Relaxed point defects in ZnGeAs2 (Pmc21)

Each is one defect in a periodic cell, named by the atoms that it adds and removes. Nearby atoms may have rearranged, and its site needn't be the most stable one. Unless it was free, the lattice is the bulk crystal's, which may come from another functional.

One As vacancy (As23Ge12Zn12, charge +1), loosely relaxed in r2SCAN:
47
Lattice="0 6.9198 -6.571 0 6.9198 6.571 11.8934 0 0" pbc="T T T"
As 5.941 5.724 -4.14
As 1.964 5.793 -4.133
As 9.911 5.795 -4.115
As 3.968 9.225 -4.105
As 7.92 9.232 -4.091
Ge 1.808 8.124 -3.405
Ge 10.027 8.109 -3.366
Zn 7.925 4.643 -3.268
Zn 11.887 4.621 -3.312
Zn 3.935 4.663 -3.27
Ge 5.929 7.974 -3.289
As 2.06 1.132 -0.851
As 2.012 8.073 -0.936
As 5.96 8.069 -0.85
As 9.919 8.077 -0.903
As 9.849 1.133 -0.837
As 5.952 1.177 -0.848
As 0.002 4.619 -0.831
As 3.971 4.591 -0.836
As 7.932 4.582 -0.831
As 0 11.464 -0.808
As 3.97 11.503 -0.823
As 7.923 11.499 -0.812
Zn 0.012 2.263 -0.436
Zn 3.998 2.303 0.035
Zn 7.902 2.295 0.047
Ge 1.991 5.835 -0.042
Ge 5.949 5.815 -0.01
Ge 9.904 5.824 -0.036
Zn 0.023 9.115 0.021
Zn 3.977 9.199 0.005
Zn 7.938 9.191 0.004
Ge 1.984 12.711 0.002
Ge 5.941 12.746 -0.015
Ge 9.906 12.709 0.011
As 2.033 5.699 2.403
As 9.864 5.7 2.407
As 5.952 5.762 2.441
As 7.944 9.254 2.448
As 11.89 9.2 2.472
As 3.944 9.261 2.454
Zn 4.007 4.597 3.295
Zn 7.889 4.609 3.312
Ge 1.999 7.981 3.26
Ge 5.938 8.034 3.267
Ge 9.888 7.982 3.267
Zn -0.001 5.012 3.406

One As vacancy (As23Ge12Zn12, charge -1), loosely relaxed in r2SCAN:
47
Lattice="0 6.9198 -6.571 0 6.9198 6.571 11.8934 0 0" pbc="T T T"
As 5.903 5.777 -4.16
As 9.955 5.765 -4.164
As 0.051 9.26 -4.152
As 1.987 5.747 -4.119
As 3.897 9.299 -4.138
As 7.928 9.273 -4.146
Zn 0.023 4.578 -3.307
Zn 3.953 4.586 -3.299
Zn 7.924 4.714 -3.324
Ge 1.984 8.004 -3.253
Ge 5.919 8.073 -3.321
Ge 9.925 8.055 -3.319
As 1.984 1.234 -0.861
As 5.946 1.189 -0.885
As 9.912 1.192 -0.882
As 0.015 4.607 -0.863
As 3.933 4.607 -0.853
As 7.917 4.624 -0.86
As 5.942 8.125 -0.87
As 9.935 8.115 -0.87
As 7.926 11.522 -0.858
As 1.992 8.011 -0.829
As 0.037 11.529 -0.794
As 3.914 11.536 -0.799
Ge 5.906 5.823 -0.086
Ge 9.939 5.815 -0.088
Ge 9.913 12.77 -0.051
Zn 3.975 2.312 -0.036
Zn 7.927 2.295 -0.038
Zn 11.887 2.311 -0.047
Zn 0.057 9.171 0.014
Zn 3.928 9.178 0.008
Zn 7.944 9.196 -0.028
Ge 5.94 12.765 -0.049
Ge 1.982 12.85 0.027
Ge 1.968 5.785 0.304
As 5.903 5.791 2.383
As 9.948 5.785 2.38
As 7.947 9.287 2.427
As 0.137 9.137 2.469
As 3.882 9.162 2.466
Ge 5.937 8.071 3.221
Ge 9.953 8.067 3.225
Zn 3.964 4.687 3.346
Zn 7.92 4.684 3.253
Ge 2.032 7.539 3.279
Zn 11.824 4.608 3.354

One Zn vacancy (As24Ge12Zn11, charge -2), loosely relaxed in r2SCAN:
47
Lattice="0 6.9198 -6.571 0 6.9198 6.571 11.8934 0 0" pbc="T T T"
As 11.888 9.199 -4.33
As 5.951 5.74 -4.154
As 1.967 5.754 -4.144
As 9.936 5.753 -4.141
As 3.947 9.244 -4.135
As 7.934 9.245 -4.134
Zn 3.949 4.658 -3.291
Zn 7.952 4.659 -3.29
Ge 1.93 8.042 -3.324
Ge 5.943 8.02 -3.332
Ge 9.96 8.041 -3.32
Zn 0.006 4.639 -3.191
As 5.958 1.207 -0.861
As 1.983 8.105 -0.865
As 5.951 8.095 -0.874
As 9.919 8.105 -0.861
As 1.737 1.272 -0.804
As 10.177 1.264 -0.803
As 3.948 4.585 -0.832
As 7.946 4.587 -0.83
As 3.947 11.535 -0.831
As 7.941 11.532 -0.833
As 11.89 11.507 -0.842
As 0 4.442 -0.73
Ge 1.936 5.821 -0.053
Zn 3.865 2.209 -0.045
Zn 8.051 2.213 -0.046
Ge 5.95 5.809 -0.037
Ge 9.963 5.823 -0.049
Zn 0.005 9.203 0.012
Zn 3.964 9.195 -0.009
Zn 7.937 9.195 -0.006
Ge 1.958 12.819 -0.036
Ge 5.949 12.759 -0.046
Ge 9.933 12.818 -0.037
As 5.946 5.745 2.424
As 1.96 5.755 2.417
As 9.934 5.759 2.419
As 3.95 9.244 2.45
As 7.938 9.246 2.449
As 11.892 9.246 2.453
Zn 11.892 4.54 3.247
Ge 5.946 8.027 3.247
Zn 3.941 4.658 3.274
Zn 7.951 4.66 3.274
Ge 1.977 8.003 3.326
Ge 9.921 8.008 3.327

One Ge vacancy (As24Ge11Zn12, charge -4), loosely relaxed in r2SCAN:
47
Lattice="0 6.9198 -6.571 0 6.9198 6.571 11.8934 0 0" pbc="T T T"
As 1.976 5.806 -4.433
As 5.907 5.736 -4.166
As 9.931 5.735 -4.155
As 0.026 9.241 -4.123
As 3.913 9.241 -4.126
As 7.913 9.245 -4.13
Zn 0.136 4.728 -3.3
Zn 3.815 4.725 -3.305
Zn 7.916 4.674 -3.308
Ge 1.975 7.882 -3.272
Ge 5.915 8.011 -3.337
Ge 9.922 8.009 -3.335
As 5.955 8.077 -0.869
As 9.926 8.08 -0.871
As 1.982 0.859 -0.816
As 9.947 1.149 -0.83
As 5.906 1.155 -0.845
As 0.016 4.575 -0.826
As 3.938 4.577 -0.834
As 7.925 4.559 -0.834
As 1.982 8.115 -0.809
As 7.929 11.546 -0.823
As 0.187 11.635 -0.727
As 3.792 11.617 -0.735
Zn 4 9.292 -0.068
Zn 11.864 9.313 -0.052
Ge 5.85 12.661 -0.086
Ge 10.012 12.657 -0.074
Zn 0.151 2.213 -0.044
Zn 3.811 2.214 -0.047
Zn 7.926 2.204 -0.027
Ge 1.982 5.845 0.027
Ge 5.938 5.804 -0.027
Ge 9.925 5.806 -0.021
Zn 7.94 9.211 -0.035
As 5.915 5.735 2.438
As 9.944 5.738 2.442
As 3.953 9.289 2.422
As 11.875 9.284 2.443
As 1.984 5.795 2.471
As 7.921 9.234 2.452
Zn 7.928 4.664 3.289
Ge 5.909 8.03 3.267
Ge 9.935 8.026 3.281
Zn 0.018 4.612 3.415
Zn 3.948 4.61 3.412
Ge 1.978 8.087 3.375

One Ge vacancy (As24Ge11Zn12, charge -2, atomic moments summing to 1.2 μB), relaxed in r2SCAN:
47
Lattice="0 6.9198 -6.571 0 6.9198 6.571 11.8934 0 0" pbc="T T T"
As 1.995 5.819 -4.467
As 5.908 5.738 -4.142
As 9.943 5.734 -4.15
As 0.041 9.244 -4.117
As 3.917 9.247 -4.106
As 7.927 9.243 -4.115
Zn 0.155 4.717 -3.326
Zn 3.803 4.717 -3.308
Zn 7.921 4.677 -3.297
Ge 1.987 7.882 -3.28
Ge 5.919 8.018 -3.32
Ge 9.939 8.012 -3.33
As 5.934 8.101 -0.854
As 9.957 8.101 -0.867
As 5.924 1.178 -0.835
As 9.933 1.173 -0.849
As 0.036 4.556 -0.849
As 3.918 4.559 -0.839
As 7.923 4.593 -0.833
As 1.982 8.116 -0.826
As 7.936 11.527 -0.823
As 3.913 11.594 -0.786
As 0.097 11.651 -0.805
Ge 9.962 12.705 -0.055
Zn 0.129 2.181 -0.02
Zn 3.814 2.167 -0.012
Zn 7.932 2.26 -0.007
Ge 1.975 5.836 0.008
Ge 5.914 5.809 -0.018
Ge 9.936 5.809 -0.037
Zn 7.95 9.18 -0.016
Zn 0.019 9.311 -0.031
Zn 3.956 9.26 0.004
Ge 5.913 12.709 -0.041
As 5.921 5.75 2.444
As 9.911 5.75 2.42
As 1.959 5.765 2.45
As 0.002 9.28 2.45
As 3.934 9.271 2.474
As 7.921 9.257 2.451
Zn 7.918 4.656 3.289
Ge 5.92 8.037 3.273
Ge 9.921 8.034 3.261
Zn 11.869 4.634 3.355
Zn 3.937 4.65 3.353
Ge 1.96 8.029 3.368
As 1.962 7.68 5.772

One Ge vacancy (As24Ge11Zn12, charge -3, atomic moments summing to 0.6 μB), loosely relaxed in r2SCAN:
47
Lattice="0 6.9198 -6.571 0 6.9198 6.571 11.8934 0 0" pbc="T T T"
As 1.975 5.832 -4.434
As 5.908 5.731 -4.161
As 9.932 5.733 -4.151
As 3.914 9.244 -4.113
As 7.91 9.247 -4.13
As 0.017 9.252 -4.107
Zn 0.139 4.737 -3.306
Zn 3.81 4.738 -3.311
Zn 7.918 4.677 -3.309
Ge 1.969 7.9 -3.266
Ge 5.913 8.01 -3.336
Ge 9.919 8.013 -3.335
As 5.928 1.155 -0.851
As 5.917 8.08 -0.867
As 9.961 8.087 -0.869
As 9.925 1.152 -0.845
As 0.035 4.553 -0.833
As 3.918 4.554 -0.84
As 7.927 4.58 -0.84
As 1.993 8.118 -0.811
As 7.934 11.51 -0.825
As 3.815 11.664 -0.756
As 0.181 11.69 -0.742
Ge 5.887 12.668 -0.078
Ge 9.981 12.667 -0.069
Zn 0.111 2.171 -0.016
Zn 3.848 2.169 -0.022
Zn 7.929 2.234 -0.023
Ge 1.98 5.835 0.023
Ge 5.92 5.795 -0.027
Ge 9.939 5.799 -0.02
Zn 7.938 9.159 -0.043
Zn 0.015 9.324 -0.042
Zn 3.976 9.314 -0.042
As 5.924 5.745 2.432
As 9.935 5.746 2.438
As 7.914 9.248 2.437
As 1.987 5.753 2.462
As 3.937 9.287 2.452
As 11.888 9.283 2.452
Zn 7.927 4.662 3.288
Ge 5.915 8.037 3.261
Ge 9.918 8.037 3.265
Zn -0.001 4.628 3.407
Zn 3.976 4.618 3.398
Ge 1.969 8.034 3.351
As 1.975 7.748 5.767

One Ge vacancy (As24Ge11Zn12, charge -1, atomic moments summing to 0.6 μB), loosely relaxed in r2SCAN:
47
Lattice="0 6.9198 -6.571 0 6.9198 6.571 11.8934 0 0" pbc="T T T"
As 1.993 5.839 -4.449
As 9.945 5.749 -4.151
As 5.918 5.731 -4.139
As 3.911 9.235 -4.105
As 7.918 9.247 -4.115
As 0.032 9.254 -4.115
Zn 0.137 4.72 -3.332
Zn 3.81 4.716 -3.325
Zn 7.931 4.679 -3.296
Ge 1.97 7.902 -3.259
Ge 5.913 8.014 -3.318
Ge 9.933 8.029 -3.326
As 9.902 1.192 -0.858
As 3.912 4.545 -0.859
As 0.044 4.559 -0.862
As 5.927 8.093 -0.854
As 9.981 8.127 -0.866
As 5.917 1.17 -0.845
As 7.938 4.612 -0.837
As 1.991 8.116 -0.816
As 7.965 11.511 -0.835
As 3.935 11.602 -0.788
As 0.156 11.748 -0.822
Ge 9.969 12.727 -0.055
Zn 3.822 2.134 -0.002
Zn 0.093 2.165 -0.014
Zn 7.907 2.276 -0.002
Ge 1.983 5.82 -0.001
Ge 5.913 5.795 -0.014
Ge 9.953 5.818 -0.024
Zn 7.953 9.158 -0.029
Zn 0.054 9.331 -0.022
Zn 3.959 9.251 0.019
Ge 5.946 12.7 -0.037
As 1.963 5.731 2.432
As 5.92 5.754 2.444
As 9.911 5.761 2.428
As 7.914 9.27 2.438
As 0.01 9.276 2.452
As 3.911 9.256 2.497
Zn 3.947 4.643 3.347
Zn 11.864 4.648 3.346
Zn 7.913 4.657 3.283
Ge 5.918 8.043 3.266
Ge 9.903 8.049 3.252
Ge 1.932 7.973 3.373
As 1.91 7.59 5.807

One interstitial As atom (As25Ge12Zn12, charge +1), loosely relaxed in r2SCAN:
49
Lattice="0 6.9198 -6.571 0 6.9198 6.571 11.8934 0 0" pbc="T T T"
As 11.812 8.228 -4.525
As 2.082 5.582 -4.092
As 9.854 5.624 -4.053
As 5.968 5.809 -4.115
As 3.919 9.255 -4.092
As 7.878 9.271 -4.076
Zn 0.019 4.585 -3.265
Ge 2.061 7.861 -3.297
Ge 5.913 8.049 -3.261
Zn 4.099 4.629 -3.222
Zn 7.843 4.597 -3.235
Ge 9.741 7.92 -3.246
As 2.076 1.098 -0.906
As 9.741 1.113 -0.874
As 1.968 8.14 -0.875
As 11.875 11.502 -0.863
As 5.894 1.173 -0.824
As 3.964 4.6 -0.792
As 7.879 4.574 -0.793
As 5.941 8.073 -0.816
As 9.869 8.096 -0.818
As 3.988 11.479 -0.792
As 7.892 11.5 -0.779
As 11.875 4.612 -0.611
Zn 11.857 2.013 -0.457
Zn 3.935 2.305 0.049
Ge 5.937 5.816 0.024
Ge 9.808 5.845 0.043
Ge 2.061 5.918 0.032
Zn 3.981 9.177 0.01
Zn 7.888 9.201 0.034
Zn 11.862 9.193 -0.002
Ge 1.997 12.669 0
Ge 9.89 12.685 0.035
Ge 5.931 12.759 0.022
Zn 7.842 2.289 0.064
As 0.778 3.502 1.574
As 5.95 5.705 2.466
As 9.822 5.795 2.467
As 2.132 5.944 2.473
As 7.837 9.25 2.47
As 11.853 9.233 2.469
As 4.044 9.3 2.451
Ge 2.065 8.156 3.242
Zn 0.016 5.055 3.306
Ge 5.926 7.964 3.301
Ge 9.812 8.045 3.252
Zn 3.971 4.642 3.352
Zn 7.912 4.638 3.367

One interstitial As atom (As25Ge12Zn12, charge +3), loosely relaxed in r2SCAN:
49
Lattice="0 6.9198 -6.571 0 6.9198 6.571 11.8934 0 0" pbc="T T T"
As 1.995 5.751 -4.172
As 5.917 5.713 -4.149
As 9.955 5.708 -4.146
As 3.971 9.22 -4.122
As 7.93 9.191 -4.14
As 11.882 9.205 -4.116
Zn 0.058 4.647 -3.308
Zn 3.932 4.629 -3.321
Ge 1.983 7.993 -3.322
Ge 5.946 7.987 -3.332
Ge 9.904 7.978 -3.314
Zn 7.936 4.85 -3.229
As 1.98 1.114 -0.86
As 0.126 4.482 -0.883
As 3.852 4.477 -0.893
As 5.898 8.039 -0.861
As 1.967 8.065 -0.882
As 7.92 11.59 -0.864
As 5.926 1.168 -0.802
As 9.941 1.167 -0.808
As 7.944 4.557 -0.791
As 9.933 8.046 -0.84
As 3.961 11.479 -0.81
As 11.874 11.476 -0.814
Ge 5.78 5.717 -0.144
Ge 10.112 5.727 -0.124
Zn 7.902 9.329 -0.084
Zn 0.038 2.21 0.028
Zn 3.926 2.205 0.021
Zn 7.937 2.22 -0.014
Ge 1.993 5.809 -0.044
Zn 0.018 9.172 0.007
Zn 3.928 9.165 0.004
Ge 1.976 12.711 -0.034
Ge 5.917 12.736 -0.021
Ge 9.929 12.736 -0.02
As 7.929 6.948 1.224
As 1.99 5.736 2.399
As 5.905 5.757 2.375
As 9.961 5.766 2.382
As 3.916 9.247 2.433
As 0.059 9.267 2.438
As 7.924 9.167 2.512
Zn 0.098 4.536 3.346
Zn 7.924 4.55 3.284
Ge 1.985 7.991 3.273
Ge 5.813 8.034 3.35
Ge 10.059 8.045 3.343
Zn 3.865 4.547 3.351

One interstitial As atom (As25Ge12Zn12, charge -1), relaxed in r2SCAN:
49
Lattice="0 6.9198 -6.571 0 6.9198 6.571 11.8934 0 0" pbc="T T T"
As 9.868 5.728 -4.155
As 1.972 5.721 -4.135
As 5.908 5.729 -4.111
As 7.732 9.224 -4.057
As 4.09 9.223 -4.046
Zn 11.862 4.71 -3.268
Ge 2.161 7.959 -3.264
Ge 9.665 7.965 -3.279
Zn 3.948 4.628 -3.231
Zn 7.883 4.656 -3.244
Ge 5.911 7.96 -3.223
As 9.844 1.167 -0.854
As 9.86 8.087 -0.851
As 1.921 1.189 -0.849
As 5.882 1.155 -0.837
As 3.906 4.538 -0.793
As 7.873 4.544 -0.801
As 11.836 4.649 -0.848
As 5.906 8.045 -0.798
As 1.956 8.077 -0.838
As 11.843 11.449 -0.81
As 3.924 11.482 -0.83
As 7.859 11.476 -0.826
Zn 11.816 2.325 -0.09
Ge 1.951 5.817 0.02
Ge 5.892 5.777 0.018
Ge 9.834 5.828 0.014
Zn 11.854 9.147 0.023
Zn 3.932 9.184 0.015
Zn 7.881 9.175 0.022
Ge 1.939 12.731 -0.028
Ge 5.89 12.73 -0.001
Ge 9.852 12.717 -0.044
Zn 3.908 2.234 0.085
Zn 7.858 2.238 0.068
As 1.186 2.801 2.095
As 10.65 2.846 2.151
As 5.929 5.735 2.467
As 1.97 5.857 2.489
As 9.865 5.874 2.483
As 3.992 9.292 2.457
As 7.831 9.313 2.461
As 11.864 9.328 2.47
Zn 3.932 4.647 3.299
Zn 7.924 4.64 3.303
Ge 5.917 8.008 3.283
Ge 1.993 8.116 3.261
Ge 9.838 8.135 3.252
Zn 11.868 4.776 3.367

One interstitial As atom (As25Ge12Zn12, charge +2, atomic moments summing to 0.6 μB), loosely relaxed in r2SCAN:
49
Lattice="0 6.9198 -6.571 0 6.9198 6.571 11.8934 0 0" pbc="T T T"
As 1.99 5.743 -4.156
As 5.902 5.713 -4.182
As 3.937 9.25 -4.153
As 9.964 5.706 -4.119
As 7.913 9.193 -4.119
As 11.88 9.223 -4.064
Ge 5.893 7.989 -3.379
Zn 0.061 4.62 -3.27
Zn 3.934 4.617 -3.322
Ge 1.98 7.995 -3.311
Ge 9.892 7.976 -3.297
Zn 7.919 4.868 -3.248
As 1.979 1.093 -0.853
As 3.879 4.496 -0.895
As 5.879 8.032 -0.918
As 1.949 8.055 -0.863
As 7.939 11.659 -0.906
As 5.923 1.16 -0.823
As 9.964 1.157 -0.774
As 0.116 4.469 -0.848
As 7.943 4.524 -0.829
As 9.925 8.013 -0.797
As 3.952 11.445 -0.831
As 11.891 11.454 -0.804
Zn 7.849 9.416 -0.225
Ge 5.828 5.713 -0.115
Zn 3.922 2.212 -0.014
Zn 7.941 2.189 0.004
Ge 10.07 5.673 -0.05
Ge 1.998 5.795 -0.025
Zn 3.923 9.14 0.023
Ge 1.986 12.688 -0.022
Ge 5.898 12.727 -0.045
Ge 9.965 12.736 0.008
Zn 0.051 2.197 0.075
Zn 0.009 9.166 0.06
As 7.915 7.21 1.059
As 1.998 5.715 2.418
As 5.933 5.725 2.381
As 9.979 5.718 2.426
As 3.927 9.224 2.448
As 0.051 9.24 2.481
As 7.948 9.193 2.522
Zn 7.954 4.593 3.228
Zn 0.058 4.592 3.345
Zn 3.925 4.59 3.319
Ge 1.991 7.97 3.278
Ge 5.854 8.002 3.317
Ge 10.041 7.987 3.37

One interstitial Ge atom (As24Ge13Zn12, charge +2), relaxed in r2SCAN:
49
Lattice="0 6.9198 -6.571 0 6.9198 6.571 11.8934 0 0" pbc="T T T"
Ge 7.956 6.996 -5.428
As 2.017 5.766 -4.16
As 5.917 5.762 -4.163
As 9.998 5.77 -4.163
As 0.059 9.284 -4.13
As 3.949 9.277 -4.127
As 7.939 9.27 -4.056
Zn 7.956 4.63 -3.305
Ge 2.006 8.022 -3.303
Ge 10.031 8.064 -3.254
Zn 0.098 4.608 -3.244
Zn 3.926 4.611 -3.241
Ge 5.875 8.056 -3.248
As 1.986 1.176 -0.873
As 5.923 1.155 -0.857
As 7.944 4.712 -0.869
As 2.002 8.057 -0.86
As 0.14 11.435 -0.873
As 3.882 11.444 -0.88
As 9.943 1.157 -0.843
As 0.007 4.585 -0.82
As 3.986 4.584 -0.818
As 5.948 8.129 -0.817
As 9.957 8.121 -0.823
As 7.964 11.51 -0.803
Zn 7.915 2.457 -0.08
Ge 5.825 12.669 -0.107
Ge 10.111 12.672 -0.104
Zn 0.026 2.276 0.006
Zn 3.948 2.269 0.009
Ge 2.003 5.81 -0.03
Ge 5.938 5.858 -0.023
Ge 9.957 5.854 -0.017
Zn 0.057 9.152 0.031
Zn 3.944 9.161 0.021
Zn 7.958 9.176 0.003
Ge 2.01 12.761 -0.031
As 2.011 5.774 2.407
As 5.949 5.755 2.424
As 9.967 5.752 2.428
As 7.951 9.24 2.449
As 0.018 9.249 2.464
As 3.985 9.256 2.456
Ge 5.966 8.025 3.245
Zn 0.064 4.669 3.264
Zn 3.962 4.669 3.26
Zn 7.958 4.805 3.321
Ge 2.005 8.021 3.255
Ge 9.931 8.019 3.256

As in place of one Zn atom (As25Ge12Zn11, charge +3), relaxed in r2SCAN:
48
Lattice="0 6.9198 -6.571 0 6.9198 6.571 11.8934 0 0" pbc="T T T"
As 1.981 5.7 -4.132
As 5.944 5.749 -4.131
As 9.898 5.713 -4.144
As 0.003 9.254 -4.08
As 3.985 9.264 -4.078
As 7.904 9.264 -4.083
Zn 3.986 4.648 -3.289
Zn 11.878 4.606 -3.342
Zn 7.903 4.651 -3.287
Ge 2.056 7.958 -3.34
Ge 5.948 8.001 -3.29
Ge 9.844 7.968 -3.341
As 5.945 1.133 -0.864
As 2.078 1.178 -0.851
As 9.801 1.172 -0.866
As 11.884 4.614 -0.854
As 1.966 8.054 -0.892
As 9.933 8.059 -0.891
As 11.889 11.495 -0.881
As 3.999 4.605 -0.847
As 7.878 4.606 -0.847
As 5.944 8.136 -0.848
As 3.95 11.518 -0.828
As 7.922 11.513 -0.834
As 11.888 2.258 -0.026
Ge 2.062 5.809 0.006
Ge 9.824 5.808 0.002
Ge 5.942 5.878 -0.011
Zn 0.004 9.171 -0.032
Zn 3.94 9.187 -0.001
Zn 7.955 9.183 -0.005
Ge 1.961 12.69 0
Ge 5.943 12.726 0.006
Ge 9.919 12.687 -0.012
Zn 4.055 2.357 0.078
Zn 7.836 2.358 0.074
As 5.948 5.743 2.423
As 9.877 5.741 2.437
As 2.022 5.752 2.44
As 11.881 9.241 2.42
As 3.968 9.259 2.457
As 7.909 9.263 2.453
Zn 0.007 4.759 3.237
Ge 1.976 8.044 3.2
Ge 9.9 8.035 3.194
Zn 3.991 4.66 3.309
Zn 7.904 4.656 3.303
Ge 5.943 7.997 3.251

Zn in place of one As atom (As23Ge12Zn13, charge +1), loosely relaxed in r2SCAN:
48
Lattice="0 6.9198 -6.571 0 6.9198 6.571 11.8934 0 0" pbc="T T T"
As 5.951 5.789 -4.154
As 9.907 5.786 -4.164
As 0.03 9.242 -4.155
As 3.916 9.25 -4.151
As 1.982 5.737 -4.136
As 7.922 9.281 -4.131
Zn 3.989 4.659 -3.355
Zn 11.867 4.662 -3.359
Zn 7.927 4.686 -3.282
Ge 1.975 8.005 -3.297
Ge 5.942 8.065 -3.297
Ge 9.902 8.058 -3.3
As 5.955 1.164 -0.86
As 9.904 1.175 -0.865
As 3.985 4.566 -0.927
As 11.859 4.562 -0.931
As 1.992 8.011 -0.869
As 5.958 8.113 -0.852
As 9.925 8.102 -0.856
As 7.93 11.507 -0.854
As 7.918 4.598 -0.83
As 0.015 11.498 -0.768
As 3.947 11.494 -0.766
As 1.983 1.233 -0.744
Ge 1.972 5.704 -0.067
Ge 5.918 5.821 -0.067
Ge 9.929 5.814 -0.069
Zn 4.009 2.303 -0.027
Zn 7.927 2.275 -0.01
Zn 11.854 2.302 -0.029
Zn 0.049 9.127 0.008
Zn 3.938 9.121 0.016
Zn 7.949 9.194 -0.006
Ge 5.959 12.744 -0.029
Ge 1.984 12.778 0.006
Ge 9.901 12.755 -0.038
Zn 1.997 5.853 2.314
As 5.868 5.777 2.398
As 9.977 5.772 2.397
As 7.936 9.276 2.442
As 0.061 9.211 2.457
As 3.931 9.216 2.46
Zn 7.916 4.685 3.267
Ge 5.946 8.05 3.26
Ge 9.924 8.054 3.255
Zn 11.809 4.543 3.405
Zn 4.021 4.555 3.408
Ge 1.996 8.006 3.436

Zn in place of one As atom (As23Ge12Zn13, charge +3), loosely relaxed in r2SCAN:
48
Lattice="0 6.9198 -6.571 0 6.9198 6.571 11.8934 0 0" pbc="T T T"
As 1.952 5.787 -4.155
As 5.94 5.73 -4.138
As 9.939 5.801 -4.129
As 4.03 9.266 -4.13
As 7.843 9.267 -4.119
Zn 0 4.624 -3.26
Zn 3.936 4.682 -3.25
Zn 7.938 4.668 -3.259
Ge 5.921 7.969 -3.277
Ge 2.08 8.057 -3.339
Ge 9.751 8.053 -3.281
Zn 11.874 9.275 -2.792
As 2.055 1.118 -0.855
As 5.953 1.174 -0.859
As 2.078 8.034 -0.882
As 9.864 1.127 -0.839
As 0.002 4.606 -0.799
As 3.978 4.572 -0.826
As 7.925 4.566 -0.827
As 9.849 8.041 -0.83
As 5.956 8.067 -0.846
As 11.889 11.437 -0.834
As 4 11.496 -0.83
As 7.899 11.498 -0.815
Zn 0.02 2.251 -0.432
Zn 3.995 2.275 0.009
Zn 7.905 2.269 0.013
Ge 2 5.786 -0.007
Ge 5.945 5.812 -0.008
Ge 9.886 5.775 0.001
Zn 0.021 9.08 0.046
Zn 4.004 9.23 0.05
Ge 2.019 12.695 -0.035
Ge 9.867 12.704 -0.014
Ge 5.937 12.763 -0.008
Zn 7.891 9.229 0.051
As 2.059 5.713 2.426
As 9.844 5.711 2.432
As 5.959 5.798 2.434
As 0.001 9.214 2.478
As 3.951 9.293 2.475
As 7.939 9.281 2.473
Zn 4.04 4.629 3.308
Zn 7.866 4.628 3.326
Ge 2.016 8.003 3.258
Ge 9.877 8.005 3.269
Ge 5.936 8.055 3.267
Zn 0.003 5.061 3.363

Zn in place of one As atom (As23Ge12Zn13, charge -1), relaxed in r2SCAN:
48
Lattice="0 6.9198 -6.571 0 6.9198 6.571 11.8934 0 0" pbc="T T T"
As 1.988 5.718 -4.158
As 5.994 5.707 -4.154
As 9.862 5.709 -4.168
As 3.987 9.166 -4.16
As 11.869 9.161 -4.155
As 7.929 9.236 -4.121
Zn 11.861 4.646 -3.355
Zn 7.928 4.549 -3.269
Zn 3.995 4.652 -3.321
Ge 1.987 7.982 -3.346
Ge 5.973 7.967 -3.312
Ge 9.893 7.962 -3.314
As 5.948 1.147 -0.874
As 9.918 1.15 -0.881
As 1.986 1.24 -0.853
As 3.948 4.581 -0.893
As 11.886 4.572 -0.921
As 1.989 8.05 -0.931
As 5.95 8.081 -0.856
As 9.933 8.072 -0.861
As 7.926 11.488 -0.87
As 7.92 4.584 -0.808
As 0.022 11.502 -0.773
As 3.951 11.478 -0.774
Zn 7.932 2.244 -0.013
Zn 3.984 2.293 -0.033
Zn 11.879 2.289 -0.029
Ge 1.955 5.805 -0.012
Ge 5.899 5.801 -0.035
Ge 9.948 5.791 -0.033
Zn 3.933 9.131 0.027
Zn 0.047 9.153 0
Zn 7.949 9.164 -0.021
Ge 5.956 12.72 -0.033
Ge 9.902 12.726 -0.043
Ge 1.996 12.801 -0.027
Zn 1.975 5.747 2.364
As 5.769 5.685 2.429
As 10.071 5.675 2.436
As 0.023 9.25 2.446
As 7.938 9.158 2.437
As 3.96 9.26 2.472
Zn 7.91 4.679 3.235
Ge 5.915 7.973 3.242
Ge 9.964 7.973 3.235
Ge 2 7.951 3.267
Zn 0.174 4.434 3.399
Zn 3.771 4.444 3.395

Zn in place of one As atom (As23Ge12Zn13, charge -3), relaxed in r2SCAN:
48
Lattice="0 6.9198 -6.571 0 6.9198 6.571 11.8934 0 0" pbc="T T T"
Zn 11.864 9.299 -4.158
As 2.048 5.743 -4.133
As 5.95 5.748 -4.149
As 9.869 5.725 -4.125
As 3.948 9.2 -4.081
As 7.902 9.199 -4.082
Zn 0.025 4.68 -3.39
Ge 9.98 8.071 -3.369
Zn 3.995 4.63 -3.259
Zn 7.905 4.611 -3.296
Ge 5.93 8.021 -3.317
Ge 1.871 8.086 -3.323
As 1.96 1.193 -0.859
As 7.892 4.542 -0.853
As 0.023 4.672 -0.937
As 5.955 8.075 -0.857
As 9.892 8.065 -0.899
As 3.942 11.521 -0.864
As 11.868 11.497 -0.875
As 5.972 1.182 -0.837
As 10 1.224 -0.78
As 3.964 4.567 -0.812
As 2.007 8.12 -0.849
As 7.936 11.525 -0.824
Zn 3.963 2.226 0.038
Zn 0.054 2.453 0.026
Ge 5.947 5.791 -0.035
Ge 9.89 5.815 -0.04
Ge 1.994 5.86 -0.033
Zn 3.978 9.204 -0.007
Zn 7.957 9.179 -0.005
Zn 11.87 9.153 -0.015
Ge 1.966 12.738 -0.004
Ge 5.926 12.739 -0.045
Ge 9.909 12.755 0.008
Zn 7.957 2.239 0.053
As 1.988 5.748 2.424
As 5.967 5.705 2.422
As 9.896 5.755 2.424
As 7.909 9.239 2.444
As 3.99 9.272 2.436
As 11.88 9.233 2.451
Zn 3.969 4.607 3.247
Zn 11.879 4.668 3.231
Zn 7.952 4.591 3.287
Ge 2.014 8.022 3.252
Ge 5.944 7.995 3.265
Ge 9.888 8.007 3.305
